Relaxed crystal structures

RbDyP2O7 (P21/c), relaxed in r2SCAN:
{"group": "P2_1/c", "cell": {"a": 7.723, "b": 10.981, "c": 8.705, "beta": 105.5}, "sites": [["Rb", "4e", 0.188, 0.1778, 0.0616], ["Dy", "4e", 0.2329, 0.5961, 0.2513], ["P", "4e", 0.13, 0.6015, 0.8151], ["P", "4e", 0.4373, 0.6393, 0.6867], ["O", "4e", 0.0105, 0.5038, 0.7158], ["O", "4e", 0.0758, 0.7282, 0.7474], ["O", "4e", 0.1389, 0.5928, 0.9895], ["O", "4e", 0.3306, 0.5735, 0.8011], ["O", "4e", 0.332, 0.6109, 0.5172], ["O", "4e", 0.3775, 0.0815, 0.7675], ["O", "4e", 0.4492, 0.726, 0.228]]}

LiSbP2O7 (C2), relaxed in r2SCAN:
{"group": "C2", "cell": {"a": 6.588, "b": 8.803, "c": 4.543, "beta": 98.82}, "sites": [["Sb", "2a", 0, 0.32, 0], ["Li", "2a", 0, 0.7023, 0], ["P", "4c", 0.2261, 0.0134, 0.4232], ["O", "2b", 0, 0.0405, 0.5], ["O", "4c", 0.3616, 0.9948, 0.7299], ["O", "4c", 0.2797, 0.1557, 0.2702], ["O", "4c", 0.2242, 0.8698, 0.2334]]}

LiAsP2O7 (C2), relaxed in r2SCAN:
{"group": "C2", "cell": {"a": 6.543, "b": 8.834, "c": 4.42, "beta": 101.31}, "sites": [["As", "2a", 0, 0.32, 0], ["Li", "2a", 0, 0.6831, 0], ["P", "4c", 0.2239, 0.9848, 0.4168], ["O", "2b", 0, -0.0212, 0.5], ["O", "4c", 0.3739, 0.9744, 0.7392], ["O", "4c", 0.2591, 0.1317, 0.2704], ["O", "4c", 0.2383, 0.8437, 0.2214]]}

NaAsP2O7 (P1), relaxed in r2SCAN:
{"group": "P1", "cell": {"a": 6.651, "b": 5.658, "c": 4.438, "alpha": 94.66, "beta": 102.51, "gamma": 58.16}, "sites": [["As", "1a", 0.015, 0, 0], ["Na", "1a", 0.6508, 0.7073, 0.9807], ["P", "1a", 0.5838, 0.285, 0.4185], ["P", "1a", 0.1513, 0.2912, 0.5771], ["O", "1a", 0.4095, 0.2054, 0.5253], ["O", "1a", 0.7518, 0.2748, 0.7359], ["O", "1a", 0.0053, 0.2849, 0.251], ["O", "1a", 0.4554, 0.5725, 0.2846], ["O", "1a", 1.0161, 0.5675, 0.7061], ["O", "1a", 0.7227, 0.0441, 0.2243], ["O", "1a", 0.2235, 0.0352, 0.7781]]}

KAsP2O7 (C2), relaxed in r2SCAN:
{"group": "C2", "cell": {"a": 6.653, "b": 11.024, "c": 4.474, "beta": 102.01}, "sites": [["K", "2a", 0, 0, 0], ["As", "2a", 0, 0.6632, 0], ["P", "4c", 0.2137, 0.2833, 0.4316], ["O", "2b", 0, 0.2342, 0.5], ["O", "4c", 0.1362, 0.7813, 0.2441], ["O", "4c", 0.2069, 0.4076, 0.3107], ["O", "4c", 0.2295, 0.6773, 0.7569]]}

RbAsP2O7 (C2), relaxed in r2SCAN:
{"group": "C2", "cell": {"a": 6.648, "b": 11.819, "c": 4.507, "beta": 101.8}, "sites": [["Rb", "2a", 0, 0, 0], ["As", "2a", 0, 0.6718, 0], ["P", "4c", 0.214, 0.281, 0.4378], ["O", "2b", 0, 0.2326, 0.5], ["O", "4c", 0.1408, 0.7806, 0.2364], ["O", "4c", 0.2045, 0.3969, 0.3181], ["O", "4c", 0.2217, 0.6826, 0.7442]]}

CsSbP2O7 (C2), relaxed in r2SCAN:
{"group": "C2", "cell": {"a": 6.808, "b": 12.291, "c": 4.697, "beta": 99.8}, "sites": [["Cs", "2a", 0, 0, 0], ["Sb", "2a", 0, 0.6633, 0], ["P", "4c", 0.2148, 0.2816, 0.4578], ["O", "2b", 0, 0.2352, 0.5], ["O", "4c", 0.1604, 0.7783, 0.2288], ["O", "4c", 0.2096, 0.393, 0.3411], ["O", "4c", 0.2121, 0.6876, 0.7133]]}

RbAsP2O7 (C2), relaxed in r2SCAN:
{"group": "I2", "cell": {"a": 6.615, "b": 12.245, "c": 4.531, "beta": 100.45}, "sites": [["Rb", "2a", 0, 0, 0], ["As", "2a", 0, 0.6811, 0], ["P", "4c", 0.7198, 0.7877, 0.4491], ["O", "2a", 0, 0.2439, 0], ["O", "4c", 0.147, 0.7862, 0.2228], ["O", "4c", 0.7177, 0.8997, 0.332], ["O", "4c", 0.2125, 0.6909, 0.7241]]}

CsAsP2O7 (C2), relaxed in r2SCAN:
{"group": "C2", "cell": {"a": 6.64, "b": 12.873, "c": 4.539, "beta": 101.62}, "sites": [["Cs", "2a", 0, 0, 0], ["As", "2a", 0, 0.6823, 0], ["P", "4c", 0.2143, 0.28, 0.4431], ["O", "2b", 0, 0.2336, 0.5], ["O", "4c", 0.1451, 0.7811, 0.2299], ["O", "4c", 0.2022, 0.3862, 0.3235], ["O", "4c", 0.2147, 0.69, 0.733]]}

KAsP2O7 (P-1), no spin, relaxed in r2SCAN:
{"group": "P-1", "cell": {"a": 6.731, "b": 12.205, "c": 4.52, "alpha": 86.43, "beta": 103.91, "gamma": 98.19}, "sites": [["K", "1d", 0.5, 0, 0], ["K", "1e", 0.5, 0.5, 0], ["As", "2i", 0.0524, 0.6539, 0.8767], ["P", "2i", 0.7987, 0.7533, 0.2891], ["P", "2i", 0.3889, 0.7414, 0.4244], ["O", "2i", 0.5845, 0.6894, 0.3524], ["O", "2i", 0.2407, 0.7538, 0.0933], ["O", "2i", 0.9543, 0.759, 0.6117], ["O", "2i", 0.2942, 0.644, 0.5931], ["O", "2i", 0.8526, 0.6585, 0.1145], ["O", "2i", 0.7863, 0.862, 0.1415], ["O", "2i", 0.453, 0.8518, 0.5505]]}

KAsP2O7 (C2/c), no spin, relaxed in r2SCAN:
{"group": "C2/c", "cell": {"a": 4.558, "b": 21.158, "c": 6.665, "beta": 100.46}, "sites": [["K", "4e", 0, 0.2254, 0.25], ["As", "4e", 0, 0.0488, 0.25], ["P", "8f", 0.4538, 0.1092, 0.9671], ["O", "4e", 0, 0.4173, 0.25], ["O", "8f", 0.2221, 0.1102, 0.3995], ["O", "8f", 0.7235, 0.0559, 0.4582], ["O", "8f", 0.3382, 0.1748, 0.9573]]}

KAsP2O7 (P-1), no spin, relaxed in r2SCAN:
{"group": "P-1", "cell": {"a": 7.091, "b": 6.532, "c": 8.856, "alpha": 105.34, "beta": 111.42, "gamma": 66.23}, "sites": [["K", "2i", 0.6527, 0.4661, 0.8405], ["As", "2i", 0.8384, 0.8288, 0.6856], ["P", "2i", 0.6307, 0.0175, 0.3531], ["P", "2i", 0.8076, -0.0066, 0.0956], ["O", "2i", 0.6903, 0.9144, 0.1856], ["O", "2i", 0.9591, 0.0443, 0.7725], ["O", "2i", 0.5751, 0.0467, 0.6798], ["O", "2i", 0.8132, 0.8556, 0.4727], ["O", "2i", 0.834, 0.812, 0.9523], ["O", "2i", 0.5901, 0.2616, 0.3983], ["O", "2i", 0.6982, 0.2347, 0.0732]]}

KAsP2O7 (P-1), relaxed in r2SCAN:
{"group": "P-1", "cell": {"a": 7.09, "b": 6.532, "c": 8.853, "alpha": 105.38, "beta": 111.41, "gamma": 66.26}, "sites": [["K", "2i", 0.6523, 0.4661, 0.8402], ["As", "2i", 0.8382, 0.8288, 0.6855], ["P", "2i", 0.6308, 0.0176, 0.3531], ["P", "2i", 0.8076, -0.0065, 0.0955], ["O", "2i", 0.6902, 0.9145, 0.1854], ["O", "2i", 0.9591, 0.0442, 0.7727], ["O", "2i", 0.575, 0.0467, 0.6798], ["O", "2i", 0.8131, 0.8558, 0.4727], ["O", "2i", 0.834, 0.812, 0.952], ["O", "2i", 0.5902, 0.2617, 0.3985], ["O", "2i", 0.6983, 0.2347, 0.0731]]}

RbAsP2O7 (P-1), relaxed in r2SCAN:
{"group": "P-1", "cell": {"a": 7.126, "b": 6.952, "c": 8.664, "alpha": 108.91, "beta": 111.03, "gamma": 66.45}, "sites": [["Rb", "2i", 0.6507, 0.4592, 0.8102], ["As", "2i", 0.8366, 0.8251, 0.6789], ["P", "2i", 0.6307, 0.0201, 0.3567], ["P", "2i", 0.806, 0.0077, 0.0932], ["O", "2i", 0.6792, 0.9373, 0.1765], ["O", "2i", 0.9685, 0.0243, 0.769], ["O", "2i", 0.5801, 0.0333, 0.6829], ["O", "2i", 0.8045, 0.8523, 0.4574], ["O", "2i", 0.8367, 0.8271, 0.9412], ["O", "2i", 0.6052, 0.2498, 0.4285], ["O", "2i", 0.704, 0.2338, 0.0756]]}

KAsP2O7 (P21/c), relaxed in r2SCAN:
{"group": "P2_1/c", "cell": {"a": 7.832, "b": 10.397, "c": 8.302, "beta": 106.22}, "sites": [["K", "4e", 0.2021, 0.1429, 0.0221], ["As", "4e", 0.2303, 0.6061, 0.245], ["P", "4e", 0.1644, 0.6105, 0.8414], ["P", "4e", 0.4649, 0.662, 0.7286], ["O", "4e", 0.0703, 0.5051, 0.7318], ["O", "4e", 0.1021, 0.7447, 0.76], ["O", "4e", 0.1316, 0.6104, 1.0154], ["O", "4e", 0.3735, 0.6064, 0.8705], ["O", "4e", 0.3609, 0.6096, 0.5632], ["O", "4e", 0.3403, 0.1382, 0.7081], ["O", "4e", 0.4358, 0.6871, 0.2426]]}

KAsP2O7 (P21/c), relaxed in r2SCAN:
{"group": "P2_1/c", "cell": {"a": 7.078, "b": 12.136, "c": 9.066, "beta": 113.13}, "sites": [["K", "4e", 0.1599, 0.0134, 0.2669], ["As", "4e", 0.2677, 0.1777, 0.8679], ["P", "4e", 0.0436, 0.7489, 1.0178], ["P", "4e", 0.4553, 0.7445, 0.7856], ["O", "4e", -0.0418, 0.1291, -0.0057], ["O", "4e", -0.0228, 0.1775, 0.6228], ["O", "4e", 0.1335, 0.2129, 0.4229], ["O", "4e", 0.2464, 0.7038, 0.1637], ["O", "4e", 0.4561, 0.6241, 0.8034], ["O", "4e", 0.3796, 0.2176, 0.2827], ["O", "4e", 0.4987, 0.6824, 0.4346]]}

KAsP2O7 (C2/c), relaxed in r2SCAN:
{"group": "C2/c", "cell": {"a": 8.549, "b": 10.803, "c": 7.514, "beta": 111.92}, "sites": [["K", "4e", 0, 0.4158, 0.25], ["As", "4e", 0, 0.8368, 0.25], ["P", "8f", 0.8356, 0.0903, 0.2808], ["O", "4e", 0, 0.1429, 0.25], ["O", "8f", 0.8652, 0.9461, 0.3091], ["O", "8f", 0.8375, 0.1452, 0.4668], ["O", "8f", 0.6798, 0.118, 0.1138]]}

KAsP2O7 (P-1), relaxed in r2SCAN:
{"group": "P-1", "cell": {"a": 6.471, "b": 6.951, "c": 7.185, "alpha": 110.59, "beta": 90.16, "gamma": 98.85}, "sites": [["K", "2i", 0.1977, 0.3778, 0.3539], ["As", "2i", 0.306, 0.055, 0.7532], ["P", "2i", 0.1445, 0.8403, 0.2536], ["P", "2i", 0.3592, 0.6744, 0.8962], ["O", "2i", 0.0488, 0.1121, 0.8461], ["O", "2i", 0.0855, 0.7549, 0.4133], ["O", "2i", 0.2139, 0.6475, 0.0667], ["O", "2i", 0.2514, 0.8121, 0.8086], ["O", "2i", 0.3229, 0.0178, 0.2991], ["O", "2i", 0.3773, 0.4703, 0.7439], ["O", "2i", 0.4214, 0.2068, 0.0063]]}
